Relaxed surfaces of CoN (F-43m)

Miller indices refer to the conventional cell with roughly a = 4.2 Å. A slab's termination, or an adsorbate's site, needn't be the most stable one. Unless it was free, the lattice is the bulk crystal's, which may come from another functional.

A (111) slab (8 Co and 8 N atoms), relaxed in RPBE with the first 8 atoms held:
16
Lattice="3.0258 0 0 0 5.2409 0 0 0 22.0494" pbc="T T F"
Co 0 0.002 5.869
Co 1.513 2.622 5.869
N 1.513 0.875 6.326
N 0 3.496 6.326
Co 1.513 0.873 8.231
Co 0 3.494 8.231
N 0 1.747 8.848
N 1.513 4.367 8.848
Co 0 1.745 10.693
Co 1.513 4.365 10.693
N 1.513 2.618 11.345
N 0 5.239 11.345
Co 1.513 2.617 13.209
Co 0 5.237 13.209
N 1.513 0.871 13.719
N 0 3.492 13.719

A (111) slab with H added as an adsorbate (16 Co, 1 H and 16 N atoms), relaxed in RPBE with the first 16 atoms held:
33
Lattice="3.0258 5.2409 0 -3.0258 5.2409 0 0 0 22.0494" pbc="T T F"
Co 0 0.002 5.869
Co -1.513 2.622 5.869
Co 1.513 2.622 5.869
Co 0 5.243 5.869
N 0 3.496 6.326
N -1.513 6.116 6.326
N 1.513 6.116 6.326
N 0 8.737 6.326
Co 0 3.494 8.231
Co -1.513 6.114 8.231
Co 1.513 6.114 8.231
Co 0 8.735 8.231
N 0 1.747 8.848
N -1.513 4.367 8.848
N 1.513 4.367 8.848
N 0 6.988 8.848
Co -1.511 4.369 10.688
Co 1.511 4.369 10.689
Co 0 6.985 10.689
Co 0 1.747 10.755
N -1.498 7.87 11.322
N 1.498 7.87 11.321
N 0 10.465 11.321
N 0 5.241 11.352
Co 0 0.162 13.157
Co -1.373 2.54 13.157
Co 1.373 2.54 13.157
Co 0 5.241 13.234
N -0.001 8.733 13.695
N 0 3.514 13.775
N -1.496 6.104 13.775
N 1.496 6.104 13.774
H -0.001 8.733 14.726

A (111) slab (16 Co and 16 N atoms), relaxed in RPBE with the first 16 atoms held:
32
Lattice="3.0258 5.2409 0 -3.0258 5.2409 0 0 0 22.0494" pbc="T T F"
Co 0 0.002 5.869
Co -1.513 2.622 5.869
Co 1.513 2.622 5.869
Co 0 5.243 5.869
N 0 3.496 6.326
N -1.513 6.116 6.326
N 1.513 6.116 6.326
N 0 8.737 6.326
Co 0 3.494 8.231
Co -1.513 6.114 8.231
Co 1.513 6.114 8.231
Co 0 8.735 8.231
N 0 1.747 8.848
N -1.513 4.367 8.848
N 1.513 4.367 8.848
N 0 6.988 8.848
Co 0 1.747 10.693
Co -1.513 4.367 10.693
Co 1.513 4.367 10.693
Co 0 6.988 10.693
N 0 0 11.346
N -1.513 2.62 11.346
N 1.513 2.62 11.346
N 0 5.241 11.345
Co 0 0 13.21
Co -1.513 2.62 13.21
Co 1.513 2.62 13.21
Co 0 5.241 13.21
N 0 3.494 13.718
N -1.513 6.114 13.718
N 1.513 6.114 13.718
N 0 8.735 13.718

A (111) slab with S added as an adsorbate (16 Co, 16 N and 1 S atoms), relaxed in RPBE with the first 16 atoms held:
33
Lattice="3.0258 5.2409 0 -3.0258 5.2409 0 0 0 22.0494" pbc="T T F"
N 0 3.493 5.853
N -1.513 6.114 5.853
N 1.513 6.114 5.853
N 0 8.734 5.853
Co 0 5.239 6.365
Co -1.513 7.859 6.365
Co 1.513 7.859 6.365
Co 0 10.48 6.365
N 0 0 8.231
N -1.513 2.62 8.231
N 1.513 2.62 8.231
N 0 5.241 8.231
Co 0 1.747 8.848
Co -1.513 4.367 8.848
Co 1.513 4.367 8.848
Co 0 6.988 8.848
N 0.046 1.72 10.694
N -1.513 4.42 10.694
N 1.513 4.367 10.699
N -0.046 6.961 10.694
Co -0.015 3.485 11.278
Co 1.513 6.131 11.278
Co 0.015 8.726 11.278
Co -1.513 6.114 11.485
N -0.02 3.482 13.143
N 1.513 6.137 13.142
N 0.02 8.723 13.143
N -1.513 6.114 13.39
Co -1.513 2.62 13.628
Co 1.513 2.679 13.792
Co 0.052 5.211 13.792
Co 2.974 5.211 13.792
S 1.513 4.367 15.378

A (111) slab (16 Co and 16 N atoms), relaxed in RPBE with the first 16 atoms held:
32
Lattice="3.0258 5.2409 0 -3.0258 5.2409 0 0 0 22.0494" pbc="T T F"
N 0 3.493 5.853
N -1.513 6.114 5.853
N 1.513 6.114 5.853
N 0 8.734 5.853
Co 0 5.239 6.365
Co -1.513 7.859 6.365
Co 1.513 7.859 6.365
Co 0 10.48 6.365
N 0 0 8.231
N -1.513 2.62 8.231
N 1.513 2.62 8.231
N 0 5.241 8.231
Co 0 1.747 8.848
Co -1.513 4.367 8.848
Co 1.513 4.367 8.848
Co 0 6.988 8.848
N 0.001 1.746 10.694
N -1.513 4.369 10.694
N 1.513 4.367 10.693
N -0.001 6.987 10.694
Co 0.001 3.495 11.351
Co -1.513 6.114 11.36
Co 1.513 6.112 11.351
Co -0.001 8.735 11.351
N -0.001 3.493 13.249
N 1.513 6.116 13.249
N 0.001 8.734 13.249
N -1.513 6.114 13.259
Co -1.513 2.62 13.703
Co 1.513 2.622 13.698
Co 0.002 5.24 13.698
Co 3.024 5.24 13.698
